Relaxed surfaces of Ba5In2Bi6 (Pbam)

Miller indices refer to the conventional cell with roughly a = 8.1 Å, b = 25.6 Å, c = 4.9 Å. A slab's termination, or an adsorbate's site, needn't be the most stable one. Unless it was free, the lattice is the bulk crystal's, which may come from another functional.

A (120) slab (40 Ba, 48 Bi and 16 In atoms), relaxed in r2SCAN+rVV10:
104
Lattice="9.7624 0 0 0 30.7238 0 0 0 29.5965" pbc="T T F"
Ba 0 30.56 8.352
Bi 2.451 6.199 8.773
Bi 7.312 6.199 8.773
Ba 0 13.387 8.923
Ba 4.881 13.406 8.968
Bi 2.427 15.866 9.205
Bi 7.336 15.866 9.205
Bi 0 20.544 9.442
Bi 4.881 20.622 9.414
Ba 0 8.576 9.608
Ba 4.881 8.584 9.606
Bi 4.881 27.945 9.642
Ba 0 23.968 9.742
Ba 4.881 24.075 9.737
Bi 0 27.613 9.837
Ba 4.881 3.877 9.905
Ba 0 3.98 10.023
Bi 2.575 1.115 10.233
Bi 7.188 1.115 10.233
Bi 2.436 11.223 10.335
Bi 7.327 11.223 10.335
In 2.444 21.126 11.047
In 7.319 21.126 11.047
Ba 4.881 17.523 11.105
In 2.466 28.827 11.1
In 7.296 28.827 11.1
Ba 0 17.473 11.158
In 2.42 14.115 11.59
In 7.342 14.115 11.59
In 2.461 6.181 11.703
In 7.302 6.181 11.703
Bi 2.443 23.888 12.189
Bi 7.319 23.888 12.189
Bi 2.416 3.111 12.544
Bi 7.347 3.111 12.544
Ba 0 11.001 12.948
Ba 4.881 11.021 12.931
Ba 0 0.39 12.978
Ba 4.881 0.389 12.967
Bi 0 7.324 12.971
Bi 4.881 7.359 12.99
Ba 4.881 26.39 13.029
Ba 0 26.319 13.15
Bi 4.881 14.576 13.23
Bi 0 14.536 13.304
Bi 2.443 19.075 13.401
Bi 7.32 19.075 13.401
Ba 0 21.848 13.916
Ba 4.881 21.858 13.909
Bi 2.432 28.767 14.049
Bi 7.33 28.767 14.049
Ba 0 4.309 14.834
Ba 4.881 4.297 14.762
Bi 2.449 10.563 15.548
Bi 7.314 10.563 15.548
Ba 0 17.472 15.688
Ba 4.881 17.481 15.681
Bi 2.439 20.255 16.195
Bi 7.324 20.255 16.195
Bi 4.881 24.793 16.293
Ba 4.881 13.01 16.447
Bi 0 24.754 16.366
Bi 0 1.246 16.607
Bi 4.881 1.282 16.626
Ba 0 8.217 16.63
Ba 4.881 8.216 16.619
Ba 0 12.939 16.567
Ba 4.881 28.328 16.648
Ba 0 28.308 16.666
Bi 2.466 5.495 17.053
Bi 7.297 5.495 17.053
Bi 2.438 15.442 17.408
Bi 7.324 15.442 17.408
In 2.421 2.425 17.893
In 7.342 2.425 17.893
In 2.461 25.215 18.007
In 7.301 25.215 18.007
Ba 4.881 21.856 18.439
In 2.415 10.503 18.496
In 7.347 10.503 18.496
In 2.438 18.203 18.55
In 7.325 18.203 18.55
Ba 0 21.806 18.492
Bi 2.445 28.107 19.262
Bi 7.317 28.107 19.262
Bi 2.306 7.491 19.364
Bi 7.456 7.491 19.364
Ba 4.881 4.626 19.573
Ba 0 4.729 19.691
Bi 4.881 11.717 19.76
Ba 0 15.255 19.859
Ba 4.881 15.362 19.855
Ba 0 0.022 19.99
Ba 4.881 0.03 19.989
Bi 0 11.385 19.955
Bi 0 18.707 20.182
Bi 4.881 18.786 20.154
Bi 2.455 23.464 20.392
Bi 7.308 23.464 20.392
Ba 0 25.923 20.629
Ba 4.881 25.942 20.673
Bi 2.431 2.407 20.823
Bi 7.332 2.407 20.823
Ba 4.881 8.77 21.244

A (120) slab (20 Ba, 24 Bi and 8 In atoms), relaxed in r2SCAN+rVV10 with the first 21 atoms held:
52
Lattice="4.8812 0 0 0 30.7238 0 0 0 28.6605" pbc="T T F"
Ba 0 8.977 11.921
Ba 0 4.148 11.988
Bi 0 15.973 12.136
Ba 0 19.647 12.207
Bi 0 23.221 12.406
Bi 2.441 27.633 12.472
Bi 2.441 6.572 12.909
Ba 0 30.408 12.926
Ba 0 12.909 13.862
Bi 2.441 19.246 14.815
Ba 0 26.134 14.798
Bi 0 2.597 15.319
Bi 2.441 28.908 15.252
Ba 0 6.171 15.518
Bi 0 9.845 15.589
Ba 0 21.669 15.736
Ba 0 16.841 15.804
Bi 2.441 14.092 16.128
Bi 2.441 24.188 16.523
In 2.441 3.208 16.938
In 2.441 11.03 16.85
Bi 2.441 14.873 7.911
Ba 0 21.957 8.131
Bi 2.441 24.43 8.332
Bi 0 29.138 8.44
Bi 0 5.716 8.644
Ba 0 1.888 8.682
Ba 0 17.215 8.805
Ba 0 12.479 8.852
Bi 2.441 9.753 9.218
Bi 2.441 19.825 9.6
In 2.441 6.722 9.975
In 2.441 29.654 10.064
Ba 0 26.1 10.216
In 2.441 14.755 10.837
In 2.441 22.729 10.754
Bi 2.441 1.695 11.151
Bi 2.441 11.69 11.559
Ba 0 30.483 17.493
In 2.441 26.955 17.672
In 2.441 19.171 17.778
Bi 2.441 6.039 18.152
Ba 0 13.2 18.637
Bi 2.441 16.1 18.607
Ba 0 8.615 18.933
Ba 0 24.102 18.979
Bi 0 20.4 19.072
Bi 2.441 1.446 19.35
Bi 0 27.498 19.309
Ba 0 3.886 19.595
Bi 2.441 10.966 19.8
Ba 0 17.43 20.51

A (110) slab (20 Ba, 24 Bi and 8 In atoms), relaxed in r2SCAN+rVV10:
52
Lattice="4.8812 0 0 0 27.3065 0 0 0 34.0389" pbc="T T F"
Bi 2.441 8.225 7.917
Ba 0 5.781 8.469
Ba 0 10.301 9.296
Ba 0 15.129 9.787
Bi 2.441 4.34 10.524
Bi 2.441 12.694 10.614
Bi 2.441 17.451 10.668
In 2.441 7.321 10.778
Bi 0 21.947 12.057
Bi 0 8.284 12.232
In 2.441 15.158 12.538
Ba 0 18.544 12.943
Ba 0 4.766 12.994
Ba 0 11.808 13.079
Ba 0 25.232 13.187
In 2.441 22.078 13.759
Bi 0 1.461 14.214
Bi 0 15.17 14.267
Bi 2.441 10.69 15.452
Bi 2.441 19.489 15.523
Bi 2.441 24.466 15.538
In 2.441 2.24 15.741
Bi 2.441 5.369 15.661
Ba 0 8.133 15.929
Ba 0 22.055 16.694
Ba 0 12.79 16.989
Ba 0 26.62 17.05
Ba 0 17.355 17.345
Ba 0 3.97 18.11
In 2.441 9.864 18.298
Bi 2.441 6.735 18.378
Bi 2.441 14.944 18.501
Bi 2.441 19.921 18.516
Bi 2.441 1.414 18.586
Bi 0 10.643 19.825
Bi 0 24.241 19.772
In 2.441 17.332 20.28
Ba 0 14.178 20.852
Ba 0 0.296 20.96
Ba 0 7.338 21.045
Ba 0 20.866 21.096
In 2.441 24.253 21.501
Bi 0 3.82 21.807
Bi 0 17.463 21.981
In 2.441 4.782 23.261
Bi 2.441 21.959 23.371
Bi 2.441 26.716 23.425
Bi 2.441 7.764 23.515
Ba 0 24.281 24.252
Ba 0 1.803 24.743
Ba 0 6.323 25.57
Bi 2.441 3.878 26.122

A (100) slab (20 Ba, 24 Bi and 8 In atoms), relaxed in r2SCAN+rVV10:
52
Lattice="4.8812 0 0 0 26.0681 0 0 0 36.7994" pbc="T T F"
Ba 0 2.269 8.142
Bi 2.441 4.77 8.337
Bi 2.441 0.3 9.692
Ba 0 6.342 10.263
In 2.441 3.066 10.809
Ba 0 10.804 12.14
Bi 2.441 8.237 12.222
Ba 0 26.017 12.176
Bi 0 22.493 12.317
Bi 0 3.546 12.483
Bi 2.441 12.776 13.66
In 2.441 22.842 13.984
Ba 0 6.656 14.319
Ba 0 19.665 14.343
In 2.441 10.024 14.776
Bi 2.441 25.813 14.924
Ba 0 2.301 15.976
Ba 0 13.109 16.157
Bi 2.441 4.877 16.262
Bi 0 9.518 16.434
Bi 0 16.609 16.366
Bi 2.441 21.072 16.375
Ba 0 23.721 16.78
Bi 2.441 0.229 17.917
In 2.441 16.293 18.053
Ba 0 6.444 18.34
Ba 0 19.478 18.459
In 2.441 3.259 18.747
Bi 2.441 13.263 18.883
Ba 0 10.687 20.02
Bi 0 3.575 20.433
Bi 2.441 8.038 20.424
Bi 0 22.552 20.366
Bi 2.441 17.911 20.537
Ba 0 0.075 20.642
Ba 0 15.335 20.824
Bi 2.441 12.779 21.876
In 2.441 23.058 22.023
Ba 0 6.631 22.457
Ba 0 19.69 22.48
In 2.441 9.808 22.816
Bi 2.441 25.81 23.14
Bi 0 16.58 24.317
Bi 0 9.459 24.483
Ba 0 12.983 24.624
Bi 2.441 21.271 24.578
Ba 0 23.838 24.659
In 2.441 16.1 25.99
Ba 0 19.376 26.536
Bi 2.441 13.334 27.108
Bi 2.441 17.804 28.463
Ba 0 15.304 28.658

A (130) slab (20 Ba, 24 Bi and 8 In atoms), relaxed in r2SCAN+rVV10 with the first 18 atoms held:
52
Lattice="4.8812 0 0 0 35.6995 0 0 0 29.0384" pbc="T T F"
In 2.441 25.588 12.595
Ba 0 15.343 12.696
Ba 0 33.653 13.188
Bi 2.441 30.843 13.279
Bi 2.441 12.709 13.545
Bi 0 8.437 13.837
Bi 0 26.501 14.066
In 2.441 17.931 14.193
Ba 0 4.819 14.477
Ba 0 22.955 14.561
In 2.441 9.844 14.845
Bi 0 1.273 14.972
Bi 0 19.337 15.202
Bi 2.441 15.065 15.493
Bi 2.441 32.631 15.76
Ba 0 29.821 15.851
Ba 0 12.431 16.342
In 2.441 2.186 16.443
Bi 0 2.993 7.689
Ba 0 35 8.604
Bi 0 31.538 9.01
In 2.441 3.253 9.234
Bi 2.441 26.846 9.895
Ba 0 6.411 9.966
Ba 0 24.411 10.12
In 2.441 32.343 10.493
Bi 2.441 8.831 10.621
Bi 2.441 35.297 11.051
Bi 2.441 17.425 11.285
Ba 0 28.887 11.345
Ba 0 2.045 11.627
Ba 0 11 11.588
Ba 0 19.901 11.637
Bi 2.441 4.628 11.807
Bi 2.441 22.567 11.981
Bi 2.441 5.207 17.058
Bi 2.441 23.146 17.232
Ba 0 7.873 17.401
Ba 0 25.729 17.411
Ba 0 16.774 17.45
Ba 0 34.586 17.694
Bi 2.441 10.349 17.753
Bi 2.441 28.176 17.987
Bi 2.441 18.943 18.417
In 2.441 31.13 18.545
Ba 0 3.363 18.919
Bi 2.441 0.928 19.143
Ba 0 21.363 19.072
In 2.441 24.522 19.805
Bi 0 31.936 20.029
Ba 0 28.474 20.435
Bi 0 24.781 21.349

A (120) slab with H added as an adsorbate (40 Ba, 48 Bi, 1 H and 16 In atoms), relaxed in RPBE with the first 79 atoms held:
105
Lattice="10.0176 0 0 0 31.5432 0 0 0 30.0201" pbc="T T F"
Ba 0 31.419 7.227
Bi 2.512 6.399 7.559
Bi 7.505 6.399 7.559
Ba 0 13.746 7.795
Ba 5.009 13.759 7.825
Bi 2.496 16.253 7.992
Bi 7.522 16.253 7.992
Bi 0 21.133 8.286
Bi 5.009 21.19 8.261
Ba 0 8.796 8.44
Ba 5.009 8.801 8.435
Bi 5.009 28.694 8.463
Ba 0 24.613 8.62
Ba 5.009 24.697 8.61
Bi 0 28.379 8.629
Ba 5.009 4.058 8.77
Ba 0 4.148 8.876
Bi 2.65 1.207 9.067
Bi 7.368 1.207 9.067
Bi 2.501 11.529 9.172
Bi 7.517 11.529 9.172
Ba 5.009 17.953 9.924
In 2.509 21.744 9.905
In 7.509 21.744 9.905
In 2.532 29.616 9.938
In 7.486 29.616 9.938
Ba 0 17.916 9.961
In 2.521 6.402 10.547
In 7.497 6.402 10.547
In 2.49 14.511 10.457
In 7.528 14.511 10.457
Bi 2.508 24.575 11.068
Bi 7.509 24.575 11.068
Bi 2.474 3.236 11.428
Bi 7.544 3.236 11.428
Ba 5.009 0.43 11.85
Ba 0 11.335 11.849
Ba 5.009 11.348 11.83
Ba 0 0.437 11.879
Bi 0 7.543 11.869
Bi 5.009 7.575 11.883
Ba 5.009 27.163 11.945
Ba 0 27.098 12.046
Bi 5.009 14.972 12.145
Bi 0 14.943 12.197
Bi 2.507 19.653 12.334
Bi 7.511 19.653 12.334
Ba 0 22.466 12.829
Ba 5.009 22.481 12.828
Bi 2.495 29.577 12.963
Bi 7.522 29.577 12.963
Ba 5.009 4.466 13.719
Ba 0 4.484 13.801
Bi 2.513 10.917 14.557
Bi 7.504 10.917 14.557
Ba 0 18.012 14.692
Ba 5.009 18.027 14.691
Bi 2.502 20.841 15.186
Bi 7.515 20.841 15.186
Bi 5.009 25.55 15.323
Bi 0 25.521 15.376
Ba 5.009 13.395 15.474
Bi 0 1.375 15.637
Ba 5.009 8.514 15.641
Ba 0 13.331 15.575
Bi 5.009 1.407 15.651
Ba 0 8.52 15.67
Ba 0 29.145 15.69
Ba 5.009 29.159 15.671
Bi 2.535 5.714 16.092
Bi 7.483 5.714 16.092
Bi 2.501 15.919 16.452
Bi 7.517 15.919 16.452
In 2.488 2.548 16.973
In 7.53 2.548 16.973
In 2.519 25.983 17.063
In 7.499 25.983 17.063
Ba 0 22.541 17.596
Ba 5.009 22.578 17.559
In 2.475 10.877 17.582
In 7.541 10.876 17.582
In 2.498 18.752 17.605
In 7.52 18.753 17.604
Bi 7.512 29.002 18.329
Bi 2.5 28.952 18.355
Bi 2.359 7.748 18.451
Bi 7.657 7.749 18.451
Ba 5.008 4.805 18.642
Ba 0 4.9 18.754
Bi 5.008 12.117 18.894
Ba 0 15.805 18.91
Ba 5.009 15.888 18.902
Ba 5.008 0.182 19.078
Ba 10.015 0.172 19.086
Bi -0.001 11.796 19.061
Bi 5.009 19.37 19.224
Bi 0.001 19.314 19.254
Bi 7.461 24.25 19.532
H 0.718 24.193 19.695
Bi 2.6 24.205 19.691
Ba 9.971 26.795 19.694
Ba 5.058 26.867 19.723
Bi 2.495 2.558 19.966
Bi 7.521 2.559 19.966
Ba 5.008 9.072 20.298

A (120) slab with H added as an adsorbate (40 Ba, 48 Bi, 1 H and 16 In atoms), relaxed in RPBE with the first 79 atoms held:
105
Lattice="10.0176 0 0 0 31.5432 0 0 0 30.0201" pbc="T T F"
Ba 0 31.419 7.227
Bi 2.512 6.399 7.559
Bi 7.505 6.399 7.559
Ba 0 13.746 7.795
Ba 5.009 13.759 7.825
Bi 2.496 16.253 7.992
Bi 7.522 16.253 7.992
Bi 0 21.133 8.286
Bi 5.009 21.19 8.261
Ba 0 8.796 8.44
Ba 5.009 8.801 8.435
Bi 5.009 28.694 8.463
Ba 0 24.613 8.62
Ba 5.009 24.697 8.61
Bi 0 28.379 8.629
Ba 5.009 4.058 8.77
Ba 0 4.148 8.876
Bi 2.65 1.207 9.067
Bi 7.368 1.207 9.067
Bi 2.501 11.529 9.172
Bi 7.517 11.529 9.172
Ba 5.009 17.953 9.924
In 2.509 21.744 9.905
In 7.509 21.744 9.905
In 2.532 29.616 9.938
In 7.486 29.616 9.938
Ba 0 17.916 9.961
In 2.521 6.402 10.547
In 7.497 6.402 10.547
In 2.49 14.511 10.457
In 7.528 14.511 10.457
Bi 2.508 24.575 11.068
Bi 7.509 24.575 11.068
Bi 2.474 3.236 11.428
Bi 7.544 3.236 11.428
Ba 5.009 0.43 11.85
Ba 0 11.335 11.849
Ba 5.009 11.348 11.83
Ba 0 0.437 11.879
Bi 0 7.543 11.869
Bi 5.009 7.575 11.883
Ba 5.009 27.163 11.945
Ba 0 27.098 12.046
Bi 5.009 14.972 12.145
Bi 0 14.943 12.197
Bi 2.507 19.653 12.334
Bi 7.511 19.653 12.334
Ba 0 22.466 12.829
Ba 5.009 22.481 12.828
Bi 2.495 29.577 12.963
Bi 7.522 29.577 12.963
Ba 5.009 4.466 13.719
Ba 0 4.484 13.801
Bi 2.513 10.917 14.557
Bi 7.504 10.917 14.557
Ba 0 18.012 14.692
Ba 5.009 18.027 14.691
Bi 2.502 20.841 15.186
Bi 7.515 20.841 15.186
Bi 5.009 25.55 15.323
Bi 0 25.521 15.376
Ba 5.009 13.395 15.474
Bi 0 1.375 15.637
Ba 5.009 8.514 15.641
Ba 0 13.331 15.575
Bi 5.009 1.407 15.651
Ba 0 8.52 15.67
Ba 0 29.145 15.69
Ba 5.009 29.159 15.671
Bi 2.535 5.714 16.092
Bi 7.483 5.714 16.092
Bi 2.501 15.919 16.452
Bi 7.517 15.919 16.452
In 2.488 2.548 16.973
In 7.53 2.548 16.973
In 2.519 25.983 17.063
In 7.499 25.983 17.063
Ba 0 22.541 17.596
Ba 5.009 22.578 17.559
In 2.473 10.881 17.583
In 7.546 10.88 17.583
In 2.495 18.749 17.607
In 7.523 18.752 17.605
Bi 7.51 28.998 18.326
Bi 2.51 28.856 18.44
Bi 2.353 7.747 18.451
Bi 7.666 7.748 18.456
Ba 5.01 4.799 18.642
Ba 0 4.892 18.754
Bi 5.01 12.115 18.892
Ba -0.001 15.802 18.907
Ba 5.009 15.886 18.897
H 2.52 22.676 18.939
Ba 0.001 0.18 19.087
Ba 5.008 0.184 19.081
Bi 0.001 11.799 19.067
Bi 5.009 19.364 19.221
Bi 0 19.311 19.259
Bi 7.506 24.189 19.501
Bi 2.512 24.365 19.716
Ba 5.144 26.772 19.707
Ba 9.887 26.759 19.675
Bi 2.498 2.552 19.967
Bi 7.521 2.55 19.966
Ba 5.008 9.072 20.287

A (120) slab with H added as an adsorbate (40 Ba, 48 Bi, 1 H and 16 In atoms), relaxed in RPBE with the first 79 atoms held:
105
Lattice="10.0176 0 0 0 31.5432 0 0 0 30.0201" pbc="T T F"
Ba 0 31.419 7.227
Bi 2.512 6.399 7.559
Bi 7.505 6.399 7.559
Ba 0 13.746 7.795
Ba 5.009 13.759 7.825
Bi 2.496 16.253 7.992
Bi 7.522 16.253 7.992
Bi 0 21.133 8.286
Bi 5.009 21.19 8.261
Ba 0 8.796 8.44
Ba 5.009 8.801 8.435
Bi 5.009 28.694 8.463
Ba 0 24.613 8.62
Ba 5.009 24.697 8.61
Bi 0 28.379 8.629
Ba 5.009 4.058 8.77
Ba 0 4.148 8.876
Bi 2.65 1.207 9.067
Bi 7.368 1.207 9.067
Bi 2.501 11.529 9.172
Bi 7.517 11.529 9.172
Ba 5.009 17.953 9.924
In 2.509 21.744 9.905
In 7.509 21.744 9.905
In 2.532 29.616 9.938
In 7.486 29.616 9.938
Ba 0 17.916 9.961
In 2.521 6.402 10.547
In 7.497 6.402 10.547
In 2.49 14.511 10.457
In 7.528 14.511 10.457
Bi 2.508 24.575 11.068
Bi 7.509 24.575 11.068
Bi 2.474 3.236 11.428
Bi 7.544 3.236 11.428
Ba 5.009 0.43 11.85
Ba 0 11.335 11.849
Ba 5.009 11.348 11.83
Ba 0 0.437 11.879
Bi 0 7.543 11.869
Bi 5.009 7.575 11.883
Ba 5.009 27.163 11.945
Ba 0 27.098 12.046
Bi 5.009 14.972 12.145
Bi 0 14.943 12.197
Bi 2.507 19.653 12.334
Bi 7.511 19.653 12.334
Ba 0 22.466 12.829
Ba 5.009 22.481 12.828
Bi 2.495 29.577 12.963
Bi 7.522 29.577 12.963
Ba 5.009 4.466 13.719
Ba 0 4.484 13.801
Bi 2.513 10.917 14.557
Bi 7.504 10.917 14.557
Ba 0 18.012 14.692
Ba 5.009 18.027 14.691
Bi 2.502 20.841 15.186
Bi 7.515 20.841 15.186
Bi 5.009 25.55 15.323
Bi 0 25.521 15.376
Ba 5.009 13.395 15.474
Bi 0 1.375 15.637
Ba 5.009 8.514 15.641
Ba 0 13.331 15.575
Bi 5.009 1.407 15.651
Ba 0 8.52 15.67
Ba 0 29.145 15.69
Ba 5.009 29.159 15.671
Bi 2.535 5.714 16.092
Bi 7.483 5.714 16.092
Bi 2.501 15.919 16.452
Bi 7.517 15.919 16.452
In 2.488 2.548 16.973
In 7.53 2.548 16.973
In 2.519 25.983 17.063
In 7.499 25.983 17.063
Ba 0 22.541 17.596
Ba 5.009 22.578 17.559
In 2.474 10.878 17.582
In 7.544 10.878 17.582
In 2.502 18.753 17.606
In 7.516 18.753 17.606
Bi 2.487 28.976 18.34
Bi 7.531 28.976 18.34
Bi 2.359 7.746 18.453
Bi 7.658 7.746 18.453
Ba 5.009 4.807 18.642
Ba 0 4.898 18.753
Bi 5.009 12.114 18.889
Ba 0 15.811 18.906
Ba 5.009 15.884 18.899
Ba 0 0.172 19.085
Ba 5.009 0.191 19.069
Bi 0 11.794 19.063
Bi 5.009 19.363 19.231
Bi 0 19.32 19.251
Bi 2.665 24.247 19.606
Bi 7.352 24.247 19.606
H 5.009 24.286 19.596
Ba 0 26.759 19.655
Ba 5.009 26.91 19.758
Bi 2.496 2.558 19.965
Bi 7.521 2.558 19.965
Ba 5.009 9.079 20.295

A (120) slab with OH added as an adsorbate (40 Ba, 48 Bi, 1 H, 16 In and 1 O atoms), relaxed in RPBE with the first 79 atoms held:
106
Lattice="10.0176 0 0 0 31.5432 0 0 0 30.0201" pbc="T T F"
Ba 0 31.419 7.227
Bi 2.512 6.399 7.559
Bi 7.505 6.399 7.559
Ba 0 13.746 7.795
Ba 5.009 13.759 7.825
Bi 2.496 16.253 7.992
Bi 7.522 16.253 7.992
Bi 0 21.133 8.286
Bi 5.009 21.19 8.261
Ba 0 8.796 8.44
Ba 5.009 8.801 8.435
Bi 5.009 28.694 8.463
Ba 0 24.613 8.62
Ba 5.009 24.697 8.61
Bi 0 28.379 8.629
Ba 5.009 4.058 8.77
Ba 0 4.148 8.876
Bi 2.65 1.207 9.067
Bi 7.368 1.207 9.067
Bi 2.501 11.529 9.172
Bi 7.517 11.529 9.172
Ba 5.009 17.953 9.924
In 2.509 21.744 9.905
In 7.509 21.744 9.905
In 2.532 29.616 9.938
In 7.486 29.616 9.938
Ba 0 17.916 9.961
In 2.521 6.402 10.547
In 7.497 6.402 10.547
In 2.49 14.511 10.457
In 7.528 14.511 10.457
Bi 2.508 24.575 11.068
Bi 7.509 24.575 11.068
Bi 2.474 3.236 11.428
Bi 7.544 3.236 11.428
Ba 5.009 0.43 11.85
Ba 0 11.335 11.849
Ba 5.009 11.348 11.83
Ba 0 0.437 11.879
Bi 0 7.543 11.869
Bi 5.009 7.575 11.883
Ba 5.009 27.163 11.945
Ba 0 27.098 12.046
Bi 5.009 14.972 12.145
Bi 0 14.943 12.197
Bi 2.507 19.653 12.334
Bi 7.511 19.653 12.334
Ba 0 22.466 12.829
Ba 5.009 22.481 12.828
Bi 2.495 29.577 12.963
Bi 7.522 29.577 12.963
Ba 5.009 4.466 13.719
Ba 0 4.484 13.801
Bi 2.513 10.917 14.557
Bi 7.504 10.917 14.557
Ba 0 18.012 14.692
Ba 5.009 18.027 14.691
Bi 2.502 20.841 15.186
Bi 7.515 20.841 15.186
Bi 5.009 25.55 15.323
Bi 0 25.521 15.376
Ba 5.009 13.395 15.474
Bi 0 1.375 15.637
Ba 5.009 8.514 15.641
Ba 0 13.331 15.575
Bi 5.009 1.407 15.651
Ba 0 8.52 15.67
Ba 0 29.145 15.69
Ba 5.009 29.159 15.671
Bi 2.535 5.714 16.092
Bi 7.483 5.714 16.092
Bi 2.501 15.919 16.452
Bi 7.517 15.919 16.452
In 2.488 2.548 16.973
In 7.53 2.548 16.973
In 2.519 25.983 17.063
In 7.499 25.983 17.063
Ba 0 22.541 17.596
Ba 5.009 22.578 17.559
In 2.492 10.867 17.579
In 7.524 10.868 17.578
In 2.502 18.744 17.61
In 7.516 18.744 17.61
Bi 2.323 7.781 18.387
Bi 7.703 7.782 18.386
Bi 2.511 28.949 18.35
Bi 7.507 28.949 18.35
Ba 0 4.893 18.753
Bi 5.007 12.026 18.919
Ba 0 15.783 18.916
Ba 5.009 15.833 18.906
Bi -0.001 11.807 19.033
Ba 0 0.113 19.071
Ba 5.009 0.161 19.064
Ba 5.008 4.98 19.081
Bi 5.009 19.343 19.23
Bi 0 19.297 19.253
Bi 2.514 24.237 19.53
Bi 7.504 24.237 19.53
Ba 0 26.723 19.703
Ba 5.009 26.738 19.735
Bi 2.465 2.507 19.963
Bi 7.554 2.507 19.963
Ba 5.018 8.791 20.572
O 5.013 6.461 21.262
H 5.031 5.902 22.054

A (120) slab with OH added as an adsorbate (40 Ba, 48 Bi, 1 H, 16 In and 1 O atoms), relaxed in RPBE with the first 79 atoms held:
106
Lattice="10.0176 0 0 0 31.5432 0 0 0 30.0201" pbc="T T F"
Ba 0 31.419 7.227
Bi 2.512 6.399 7.559
Bi 7.505 6.399 7.559
Ba 0 13.746 7.795
Ba 5.009 13.759 7.825
Bi 2.496 16.253 7.992
Bi 7.522 16.253 7.992
Bi 0 21.133 8.286
Bi 5.009 21.19 8.261
Ba 0 8.796 8.44
Ba 5.009 8.801 8.435
Bi 5.009 28.694 8.463
Ba 0 24.613 8.62
Ba 5.009 24.697 8.61
Bi 0 28.379 8.629
Ba 5.009 4.058 8.77
Ba 0 4.148 8.876
Bi 2.65 1.207 9.067
Bi 7.368 1.207 9.067
Bi 2.501 11.529 9.172
Bi 7.517 11.529 9.172
Ba 5.009 17.953 9.924
In 2.509 21.744 9.905
In 7.509 21.744 9.905
In 2.532 29.616 9.938
In 7.486 29.616 9.938
Ba 0 17.916 9.961
In 2.521 6.402 10.547
In 7.497 6.402 10.547
In 2.49 14.511 10.457
In 7.528 14.511 10.457
Bi 2.508 24.575 11.068
Bi 7.509 24.575 11.068
Bi 2.474 3.236 11.428
Bi 7.544 3.236 11.428
Ba 5.009 0.43 11.85
Ba 0 11.335 11.849
Ba 5.009 11.348 11.83
Ba 0 0.437 11.879
Bi 0 7.543 11.869
Bi 5.009 7.575 11.883
Ba 5.009 27.163 11.945
Ba 0 27.098 12.046
Bi 5.009 14.972 12.145
Bi 0 14.943 12.197
Bi 2.507 19.653 12.334
Bi 7.511 19.653 12.334
Ba 0 22.466 12.829
Ba 5.009 22.481 12.828
Bi 2.495 29.577 12.963
Bi 7.522 29.577 12.963
Ba 5.009 4.466 13.719
Ba 0 4.484 13.801
Bi 2.513 10.917 14.557
Bi 7.504 10.917 14.557
Ba 0 18.012 14.692
Ba 5.009 18.027 14.691
Bi 2.502 20.841 15.186
Bi 7.515 20.841 15.186
Bi 5.009 25.55 15.323
Bi 0 25.521 15.376
Ba 5.009 13.395 15.474
Bi 0 1.375 15.637
Ba 5.009 8.514 15.641
Ba 0 13.331 15.575
Bi 5.009 1.407 15.651
Ba 0 8.52 15.67
Ba 0 29.145 15.69
Ba 5.009 29.159 15.671
Bi 2.535 5.714 16.092
Bi 7.483 5.714 16.092
Bi 2.501 15.919 16.452
Bi 7.517 15.919 16.452
In 2.488 2.548 16.973
In 7.53 2.548 16.973
In 2.519 25.983 17.063
In 7.499 25.983 17.063
Ba 0 22.541 17.596
Ba 5.009 22.578 17.559
In 2.501 10.855 17.586
In 7.518 10.854 17.587
In 2.5 18.743 17.607
In 7.517 18.743 17.607
Bi 2.388 7.731 18.43
Bi 7.629 7.731 18.43
Bi 2.509 28.958 18.351
Bi 7.509 28.958 18.351
Ba 5.009 4.844 18.707
Ba 0 4.922 18.804
Bi 5.01 12.077 18.871
Ba 0 15.777 18.923
Ba 5.009 15.843 18.916
Bi 0.001 11.795 19.02
Ba -0.001 0.146 19.084
Ba 5.009 0.153 19.078
Bi 5.009 19.349 19.223
Bi 0 19.295 19.251
Bi 2.513 24.241 19.529
Bi 7.505 24.241 19.529
Ba 0 26.729 19.708
Ba 5.009 26.742 19.739
Bi 2.497 2.546 19.96
Bi 7.52 2.547 19.96
Ba 5.008 9.081 20.843
O 5.021 8.671 23.056
H 5.035 8.528 24.012
